Relaxed structures from a DFT study of these cases:
- aniline adsorbed on bare NiAl(110)
- the reaction aniline → NHPh* + H* (by N-H scission) on bare NiAl(110)
- the reaction aniline → C6H6N* + H* (by C-H scission) on bare NiAl(110)

They can include metastable forms and reference structures, such as a clean host or a free molecule. Learned potentials proposed many of the starting structures, and made any amorphous part.

A slab (Al32C6H7NNi32), relaxed in r2SCAN+rVV10 with the first 32 atoms held:
78
Lattice="11.4299 0 0 -5.7149 8.0822 0 0 0 27.5" pbc="T T F"
Al 1.429 0 6
Al 4.286 0 6
Al 7.144 0 6
Al 10.001 0 6
Ni 0 2.021 6
Ni 2.858 2.021 6
Ni 5.715 2.021 6
Ni 8.572 2.021 6
Al -1.429 4.041 6
Al 1.429 4.041 6
Al 4.286 4.041 6
Al 7.144 4.041 6
Ni -2.858 6.062 6
Ni 0 6.062 6
Ni 2.858 6.062 6
Ni 5.715 6.062 6
Ni 0 0 8.021
Ni 2.858 0 8.021
Ni 5.715 0 8.021
Ni 8.572 0 8.021
Al -1.429 2.021 8.021
Al 1.429 2.021 8.021
Al 4.286 2.021 8.021
Al 7.144 2.021 8.021
Ni -2.858 4.041 8.021
Ni 0 4.041 8.021
Ni 2.858 4.041 8.021
Ni 5.715 4.041 8.021
Al -4.286 6.062 8.021
Al -1.429 6.062 8.021
Al 1.429 6.062 8.021
Al 4.286 6.062 8.021
Al 1.426 0.002 10.029
Al 7.146 0.002 10.032
Al 10 -0.001 10.037
Ni -0.001 2.019 10.005
Ni 2.877 2.019 10.04
Ni 5.697 2.02 10.038
Ni 8.572 2.019 10.008
Al -1.43 4.041 10.038
Al 1.426 4.038 10.031
Al 4.286 4.044 10.04
Al 7.147 4.038 10.031
Ni -2.859 6.058 10.008
Ni 0.001 6.06 10.006
Ni 2.854 6.064 10.008
Ni 5.718 6.063 10.003
Al -1.427 8.078 10.039
Ni -2.857 4.045 11.944
Ni -0.002 4.045 11.939
Ni 2.849 4.048 11.929
Ni 5.724 4.044 11.928
Ni -2.865 8.081 11.922
Ni 0.008 8.08 11.931
Ni 2.859 8.076 11.945
Ni 5.713 8.08 11.938
Al -1.428 2.021 12.124
Al 1.412 2.021 12.109
Al 7.158 2.019 12.108
Al -4.287 6.063 12.128
Al -1.429 6.069 12.132
Al 1.423 6.064 12.126
Al 4.292 6.058 12.118
Al 4.288 2.022 12.294
N 4.32 1.995 14.453
H 4.489 1.02 14.688
H 5.143 2.537 14.703
H 2.119 0.614 15.028
C 3.131 2.511 15.064
H 3.886 4.519 15.165
C 2.038 1.671 15.256
C 3.033 3.871 15.334
C 0.838 2.204 15.717
H -0.015 1.55 15.848
C 1.831 4.391 15.798
C 0.73 3.563 15.983
H 1.753 5.454 15.996
H -0.211 3.976 16.324

A slab (Al32C6H7NNi32), relaxed in r2SCAN+rVV10 with the first 32 atoms held:
78
Lattice="11.4299 0 0 -5.7149 8.0822 0 0 0 27.5" pbc="T T F"
Al 1.429 0 6
Al 4.286 0 6
Al 7.144 0 6
Al 10.001 0 6
Ni 0 2.021 6
Ni 2.858 2.021 6
Ni 5.715 2.021 6
Ni 8.572 2.021 6
Al -1.429 4.041 6
Al 1.429 4.041 6
Al 4.286 4.041 6
Al 7.144 4.041 6
Ni -2.858 6.062 6
Ni 0 6.062 6
Ni 2.858 6.062 6
Ni 5.715 6.062 6
Ni 0 0 8.021
Ni 2.858 0 8.021
Ni 5.715 0 8.021
Ni 8.572 0 8.021
Al -1.429 2.021 8.021
Al 1.429 2.021 8.021
Al 4.286 2.021 8.021
Al 7.144 2.021 8.021
Ni -2.858 4.041 8.021
Ni 0 4.041 8.021
Ni 2.858 4.041 8.021
Ni 5.715 4.041 8.021
Al -4.286 6.062 8.021
Al -1.429 6.062 8.021
Al 1.429 6.062 8.021
Al 4.286 6.062 8.021
Al 4.288 0.002 10.037
Al 9.999 0.005 10.039
Ni 0.002 2.025 10.007
Ni 2.855 2.021 10.003
Ni 5.718 2.019 10.007
Ni 8.571 2.023 10.006
Al -1.428 4.041 10.038
Al 1.426 4.045 10.03
Al 4.286 4.039 10.04
Al 7.147 4.045 10.031
Ni -2.856 6.063 10.005
Ni -0.001 6.063 10.008
Ni 2.876 6.063 10.038
Ni 5.696 6.064 10.04
Al -4.282 8.081 10.028
Al 1.425 8.08 10.031
Ni 0.011 0.002 11.921
Ni 2.859 0.003 11.938
Ni 5.713 0.007 11.945
Ni 8.56 0.004 11.928
Ni -2.856 4.038 11.939
Ni -0.001 4.037 11.943
Ni 2.847 4.039 11.928
Ni 5.725 4.035 11.929
Al 1.43 2.02 12.129
Al 4.281 2.025 12.118
Al 7.148 2.02 12.128
Al 10.001 2.013 12.131
Al -4.269 6.062 12.11
Al -1.43 6.062 12.124
Al 1.414 6.063 12.107
Al 4.285 6.061 12.289
N 4.255 6.106 14.447
H 3.419 5.587 14.706
H 4.108 7.088 14.668
H -4.956 7.454 15.025
C 5.432 5.573 15.065
H 4.644 3.579 15.171
C 5.507 4.213 15.343
C 6.538 6.396 15.258
C -3.705 5.846 15.73
C 6.696 3.677 15.819
H -2.842 6.487 15.864
H 6.754 2.615 16.025
C 7.809 4.488 16.006
H -2.69 4.062 16.358

A slab (Al32C6H7NNi32), relaxed in r2SCAN+rVV10 with the first 32 atoms held:
78
Lattice="11.4299 0 0 -5.7149 8.0822 0 0 0 27.5" pbc="T T F"
Al 1.429 0 6
Al 4.286 0 6
Al 7.144 0 6
Al 10.001 0 6
Ni 0 2.021 6
Ni 2.858 2.021 6
Ni 5.715 2.021 6
Ni 8.572 2.021 6
Al -1.429 4.041 6
Al 1.429 4.041 6
Al 4.286 4.041 6
Al 7.144 4.041 6
Ni -2.858 6.062 6
Ni 0 6.062 6
Ni 2.858 6.062 6
Ni 5.715 6.062 6
Ni 0 0 8.021
Ni 2.858 0 8.021
Ni 5.715 0 8.021
Ni 8.572 0 8.021
Al -1.429 2.021 8.021
Al 1.429 2.021 8.021
Al 4.286 2.021 8.021
Al 7.144 2.021 8.021
Ni -2.858 4.041 8.021
Ni 0 4.041 8.021
Ni 2.858 4.041 8.021
Ni 5.715 4.041 8.021
Al -4.286 6.062 8.021
Al -1.429 6.062 8.021
Al 1.429 6.062 8.021
Al 4.286 6.062 8.021
Al 1.426 -0.001 10.029
Al 4.29 0 10.029
Al 7.143 0.001 10.032
Al 10.001 0.001 10.031
Ni -0.005 2.029 9.999
Ni 2.858 2.024 10.032
Ni 5.719 2.029 10.001
Ni 8.572 2.016 10.013
Al -1.435 4.04 10.034
Al 7.15 4.041 10.033
Ni -2.857 6.063 10.013
Ni -0.007 6.054 9.997
Ni 2.857 6.061 10.026
Ni 5.721 6.054 9.996
Al 1.457 4.042 10.089
Al 4.257 4.043 10.091
Ni 0 0.003 11.935
Ni 2.859 0.007 11.931
Ni 5.713 0.003 11.937
Ni -0.032 4.041 11.941
Ni 5.749 4.041 11.94
Ni 2.858 8.072 11.947
Ni -2.858 4.043 11.951
Al 1.394 1.998 12.08
Al 4.321 2 12.089
Al 7.151 2.015 12.129
Al 9.996 2.016 12.13
Al -4.283 6.069 12.136
Al -1.432 6.068 12.139
Al 1.391 6.088 12.073
Al 4.324 6.087 12.074
Ni 2.854 4.049 12.18
N 2.832 4.072 14.385
H 1.961 4.537 14.617
H 3.609 4.671 14.64
C 2.928 2.789 14.989
H 5.078 2.809 15.037
H 0.798 2.499 15.069
C 1.772 2.049 15.233
C 4.182 2.223 15.216
C 1.877 0.734 15.669
C 4.273 0.908 15.657
H 0.975 0.157 15.827
H 5.251 0.469 15.81
C 3.125 0.155 15.87
H -2.514 7.205 16.184

A slab (Al32C6H7NNi32), relaxed in r2SCAN+rVV10 with the first 32 atoms held:
78
Lattice="11.4299 0 0 -5.7149 8.0822 0 0 0 27.5" pbc="T T F"
Al 1.429 0 6
Al 4.286 0 6
Al 7.144 0 6
Al 10.001 0 6
Ni 0 2.021 6
Ni 2.858 2.021 6
Ni 5.715 2.021 6
Ni 8.572 2.021 6
Al -1.429 4.041 6
Al 1.429 4.041 6
Al 4.286 4.041 6
Al 7.144 4.041 6
Ni -2.858 6.062 6
Ni 0 6.062 6
Ni 2.858 6.062 6
Ni 5.715 6.062 6
Ni 0 0 8.021
Ni 2.858 0 8.021
Ni 5.715 0 8.021
Ni 8.572 0 8.021
Al -1.429 2.021 8.021
Al 1.429 2.021 8.021
Al 4.286 2.021 8.021
Al 7.144 2.021 8.021
Ni -2.858 4.041 8.021
Ni 0 4.041 8.021
Ni 2.858 4.041 8.021
Ni 5.715 4.041 8.021
Al -4.286 6.062 8.021
Al -1.429 6.062 8.021
Al 1.429 6.062 8.021
Al 4.286 6.062 8.021
Al 1.427 0.003 10.031
Al 7.146 0.003 10.031
Al 10.001 0 10.037
Ni -0.002 2.021 10.004
Ni 2.877 2.023 10.037
Ni 5.695 2.023 10.037
Ni 8.574 2.021 10.004
Al -1.429 4.042 10.04
Al 1.425 4.039 10.028
Al 4.286 4.046 10.043
Al 7.147 4.039 10.029
Ni -2.861 6.06 10.008
Ni 0.003 6.06 10.007
Ni 2.856 6.064 10.006
Ni 5.717 6.064 10.005
Al -1.429 8.079 10.044
Ni -2.858 4.047 11.944
Ni 0 4.047 11.944
Ni 2.843 4.044 11.929
Ni 5.729 4.044 11.929
Ni -2.867 8.079 11.932
Ni 0.01 8.079 11.932
Ni 2.859 8.078 11.94
Ni 5.714 8.078 11.94
Al -1.429 2.021 12.126
Al 1.41 2.022 12.096
Al 7.162 2.022 12.096
Al -1.429 6.063 12.125
Al 1.433 6.06 12.124
Al 4.286 6.053 12.132
Al 7.139 6.06 12.124
Al 4.286 2.024 12.295
N 4.286 2.115 14.445
H 3.463 2.666 14.677
H 5.106 2.672 14.676
H 2.147 0.68 15.119
H 6.437 0.697 15.121
C 4.291 0.833 15.09
C 3.086 0.182 15.33
C 5.501 0.192 15.331
C -2.618 6.96 15.81
C -0.215 6.97 15.81
C -1.414 6.307 16.045
H -3.558 6.451 15.982
H 0.73 6.468 15.983
H -1.41 5.284 16.4

A slab (Al32C6H7NNi32), relaxed in r2SCAN+rVV10 with the first 32 atoms held:
78
Lattice="11.4299 0 0 -5.7149 8.0822 0 0 0 27.5" pbc="T T F"
Al 1.429 0 6
Al 4.286 0 6
Al 7.144 0 6
Al 10.001 0 6
Ni 0 2.021 6
Ni 2.858 2.021 6
Ni 5.715 2.021 6
Ni 8.572 2.021 6
Al -1.429 4.041 6
Al 1.429 4.041 6
Al 4.286 4.041 6
Al 7.144 4.041 6
Ni -2.858 6.062 6
Ni 0 6.062 6
Ni 2.858 6.062 6
Ni 5.715 6.062 6
Ni 0 0 8.021
Ni 2.858 0 8.021
Ni 5.715 0 8.021
Ni 8.572 0 8.021
Al -1.429 2.021 8.021
Al 1.429 2.021 8.021
Al 4.286 2.021 8.021
Al 7.144 2.021 8.021
Ni -2.858 4.041 8.021
Ni 0 4.041 8.021
Ni 2.858 4.041 8.021
Ni 5.715 4.041 8.021
Al -4.286 6.062 8.021
Al -1.429 6.062 8.021
Al 1.429 6.062 8.021
Al 4.286 6.062 8.021
Al 1.43 0 10.038
Al 7.143 0.003 10.04
Ni -0.001 2.019 10.005
Ni 2.86 2.018 10.008
Ni 5.711 2.021 10.003
Ni 8.575 2.024 10.007
Al -1.431 4.043 10.031
Al 1.427 4.036 10.039
Al 4.29 4.043 10.028
Al 7.144 4.041 10.036
Ni -2.857 6.06 10.008
Ni 0.018 6.06 10.038
Ni 2.838 6.06 10.04
Ni 5.716 6.061 10.004
Al -1.432 8.078 10.031
Al 4.288 8.08 10.031
Ni 0.002 0.004 11.937
Ni 2.857 0.004 11.943
Ni 5.707 0.002 11.929
Ni 8.579 0.007 11.928
Ni -0.01 4.038 11.929
Ni 2.868 4.039 11.921
Ni 5.715 4.039 11.938
Ni 8.571 4.037 11.943
Al -1.425 2.023 12.126
Al 1.428 2.028 12.133
Al 4.287 2.021 12.129
Al 7.138 2.019 12.117
Al -4.287 6.062 12.123
Al -1.442 6.06 12.108
Al 4.303 6.063 12.108
Al 1.429 6.063 12.291
N 1.418 5.999 14.453
H 1.309 5.01 14.667
H 0.566 6.485 14.72
H 3.692 4.733 15.019
C 2.579 6.574 15.064
H 7.432 0.455 15.179
C 3.718 5.793 15.248
C 2.605 7.936 15.342
C 4.888 6.389 15.707
C 9.493 0.435 15.806
H 5.777 5.782 15.832
H 9.512 1.498 16.014
C 4.924 7.75 15.98
H 0.127 0.13 16.321

A slab (Al32C6H7NNi32), relaxed in r2SCAN+rVV10 with the first 32 atoms held:
78
Lattice="11.4299 0 0 -5.7149 8.0822 0 0 0 27.5" pbc="T T F"
Al 1.429 0 6
Al 4.286 0 6
Al 7.144 0 6
Al 10.001 0 6
Ni 0 2.021 6
Ni 2.858 2.021 6
Ni 5.715 2.021 6
Ni 8.572 2.021 6
Al -1.429 4.041 6
Al 1.429 4.041 6
Al 4.286 4.041 6
Al 7.144 4.041 6
Ni -2.858 6.062 6
Ni 0 6.062 6
Ni 2.858 6.062 6
Ni 5.715 6.062 6
Ni 0 0 8.021
Ni 2.858 0 8.021
Ni 5.715 0 8.021
Ni 8.572 0 8.021
Al -1.429 2.021 8.021
Al 1.429 2.021 8.021
Al 4.286 2.021 8.021
Al 7.144 2.021 8.021
Ni -2.858 4.041 8.021
Ni 0 4.041 8.021
Ni 2.858 4.041 8.021
Ni 5.715 4.041 8.021
Al -4.286 6.062 8.021
Al -1.429 6.062 8.021
Al 1.429 6.062 8.021
Al 4.286 6.062 8.021
Al 1.426 0.001 10.031
Al 4.289 0 10.032
Al 7.142 0 10.033
Al 10.002 0 10.034
Ni -0.008 2.027 9.999
Ni 2.861 2.023 10.026
Ni 5.721 2.027 10.001
Ni 8.571 2.015 10.014
Al -1.434 4.04 10.034
Al 7.15 4.041 10.032
Ni -2.855 6.066 10.009
Ni -0.007 6.052 9.998
Ni 2.853 6.06 10.023
Ni 5.723 6.056 9.997
Al 1.456 4.041 10.089
Al 4.259 4.043 10.092
Ni 0 0 11.944
Ni 2.859 0.015 11.941
Ni 5.715 0.006 11.94
Ni -2.859 4.042 11.948
Ni -0.035 4.042 11.943
Ni 5.757 4.042 11.942
Ni 2.855 8.07 11.95
Al 1.391 2.001 12.067
Al 4.321 2.002 12.082
Al 7.154 2.013 12.137
Al 9.995 2.015 12.138
Al -4.274 6.073 12.126
Al -1.435 6.071 12.135
Al 1.389 6.085 12.079
Al 4.318 6.086 12.063
Ni 2.857 4.046 12.178
N 2.852 4.053 14.384
H 1.961 3.628 14.616
H 2.809 5.034 14.641
H 3.008 1.462 15.004
C 3.955 3.396 15.001
H 5.154 5.178 15.097
C 3.913 2.019 15.218
C 5.121 4.109 15.273
C 5.043 1.363 15.697
C 6.241 3.443 15.749
H 5.007 0.29 15.841
H 7.149 4.003 15.94
C 6.211 2.068 15.956
H 7.094 1.55 16.308

A slab (Al32C6H7NNi32), relaxed in r2SCAN+rVV10 with the first 32 atoms held:
78
Lattice="11.4299 0 0 -5.7149 8.0822 0 0 0 27.5" pbc="T T F"
Al 1.429 0 6
Al 4.286 0 6
Al 7.144 0 6
Al 10.001 0 6
Ni 0 2.021 6
Ni 2.858 2.021 6
Ni 5.715 2.021 6
Ni 8.572 2.021 6
Al -1.429 4.041 6
Al 1.429 4.041 6
Al 4.286 4.041 6
Al 7.144 4.041 6
Ni -2.858 6.062 6
Ni 0 6.062 6
Ni 2.858 6.062 6
Ni 5.715 6.062 6
Ni 0 0 8.021
Ni 2.858 0 8.021
Ni 5.715 0 8.021
Ni 8.572 0 8.021
Al -1.429 2.021 8.021
Al 1.429 2.021 8.021
Al 4.286 2.021 8.021
Al 7.144 2.021 8.021
Ni -2.858 4.041 8.021
Ni 0 4.041 8.021
Ni 2.858 4.041 8.021
Ni 5.715 4.041 8.021
Al -4.286 6.062 8.021
Al -1.429 6.062 8.021
Al 1.429 6.062 8.021
Al 4.286 6.062 8.021
Al 1.426 0.004 10.019
Al 7.14 0.023 10.025
Al 9.984 0.024 10.01
Ni 0.012 2.03 10.002
Ni 2.87 2.023 10.017
Ni 5.705 2.047 10.023
Al 1.455 4.042 10.013
Al 4.263 4.05 9.979
Ni 0.006 6.057 10.03
Ni 2.849 6.076 10.003
Al -1.412 8.08 10.016
Ni 8.562 2.067 10.061
Al -1.429 4.051 10.062
Al 7.161 4.057 10.123
Ni -2.855 6.063 10.064
Ni 5.709 6.052 10.054
Ni 8.54 0.039 11.938
Ni 11.41 0.017 11.903
Ni 0.123 4.023 11.904
Ni 5.537 4.015 11.937
Ni -2.842 8.069 11.898
Ni 0.015 8.077 11.945
Ni 2.888 4.035 11.976
Al 4.276 1.942 12.113
Al -1.404 1.988 12.083
Al 1.453 1.983 12.124
Al 7.119 2.057 12.138
Ni -2.728 4.04 12.142
Al -1.407 6.088 12.148
Al 1.444 6.084 12.124
Al 7.113 6.09 12.149
Al 4.235 6.15 12.059
H 4.259 4.347 12.936
C -2.235 4.727 13.95
H -0.28 3.801 14.098
N 7.028 5.827 14.163
H 6.365 5.049 14.254
C -1.034 4.386 14.623
H 6.615 6.642 14.615
C -3.133 5.467 14.749
C -0.743 4.777 15.922
C -2.867 5.865 16.052
H 0.208 4.497 16.361
C -1.657 5.533 16.643
H -3.607 6.44 16.6
H -1.437 5.858 17.652

A slab (Al32C6H7NNi32), relaxed in r2SCAN+rVV10 with the first 32 atoms held:
78
Lattice="11.4299 0 0 -5.7149 8.0822 0 0 0 27.5" pbc="T T F"
Al 1.429 0 6
Al 4.286 0 6
Al 7.144 0 6
Al 10.001 0 6
Ni 0 2.021 6
Ni 2.858 2.021 6
Ni 5.715 2.021 6
Ni 8.572 2.021 6
Al -1.429 4.041 6
Al 1.429 4.041 6
Al 4.286 4.041 6
Al 7.144 4.041 6
Ni -2.858 6.062 6
Ni 0 6.062 6
Ni 2.858 6.062 6
Ni 5.715 6.062 6
Ni 0 0 8.021
Ni 2.858 0 8.021
Ni 5.715 0 8.021
Ni 8.572 0 8.021
Al -1.429 2.021 8.021
Al 1.429 2.021 8.021
Al 4.286 2.021 8.021
Al 7.144 2.021 8.021
Ni -2.858 4.041 8.021
Ni 0 4.041 8.021
Ni 2.858 4.041 8.021
Ni 5.715 4.041 8.021
Al -4.286 6.062 8.021
Al -1.429 6.062 8.021
Al 1.429 6.062 8.021
Al 4.286 6.062 8.021
Al 7.157 0.021 10.022
Al 9.997 0.01 10.026
Ni 0.014 2.032 10.018
Ni 2.846 2.017 10.017
Ni 5.702 2.029 9.995
Ni 8.582 2.057 10.047
Al 1.437 4.038 9.995
Al 4.248 4.039 10.003
Ni 0.042 6.05 9.997
Ni 2.856 6.062 10.024
Al -4.298 8.074 10.031
Al -1.418 8.078 10.016
Al -1.43 4.053 10.084
Al 7.148 4.052 10.076
Ni -2.88 6.068 10.084
Ni 5.709 6.051 10.055
Ni 5.728 0.018 11.921
Ni 8.59 0.03 11.945
Ni 5.566 4.007 11.878
Ni -2.841 8.053 11.914
Ni 5.689 8.08 11.943
Ni 2.798 4.04 11.977
Ni 0.122 4.051 11.969
Al -1.333 6.075 12.046
Al 1.433 1.939 12.108
Al -1.408 2.035 12.122
Al 4.27 1.994 12.13
Al 7.114 2.007 12.088
Ni 8.561 4.02 12.07
Al 1.449 6.139 12.116
Al 4.262 6.067 12.148
Al 7.099 6.093 12.241
H 1.453 3.753 12.936
N 7.794 5.038 13.7
H 7.137 4.374 14.098
H -2.944 7.515 14.442
C -2.659 5.398 14.677
C -2.357 6.739 14.924
H -2.181 3.365 15.17
C -1.954 4.407 15.369
C -1.333 7.08 15.806
H 4.613 0.043 15.97
C -0.953 4.752 16.261
C -0.625 6.092 16.471
H -0.409 3.973 16.78
H 0.172 6.357 17.154
